Relaxed crystal structures

RbAcCdTe3 (Cmcm), relaxed in r2SCAN:
{"group": "Cmcm", "cell": {"a": 4.766, "b": 16.224, "c": 12.654}, "sites": [["Rb", "4c", 0, 0.2504, 0.25], ["Ac", "4a", 0, 0, 0], ["Cd", "4c", 0, 0.5369, 0.25], ["Te", "4c", 0, 0.93, 0.25], ["Te", "8f", 0, 0.3658, 0.5659]]}

RbAcHgTe3 (Cmcm), relaxed in r2SCAN:
{"group": "Cmcm", "cell": {"a": 4.755, "b": 16.224, "c": 12.555}, "sites": [["Rb", "4c", 0, 0.2497, 0.25], ["Ac", "4a", 0, 0, 0], ["Hg", "4c", 0, 0.5406, 0.25], ["Te", "4c", 0, 0.929, 0.25], ["Te", "8f", 0, 0.3638, 0.5629]]}
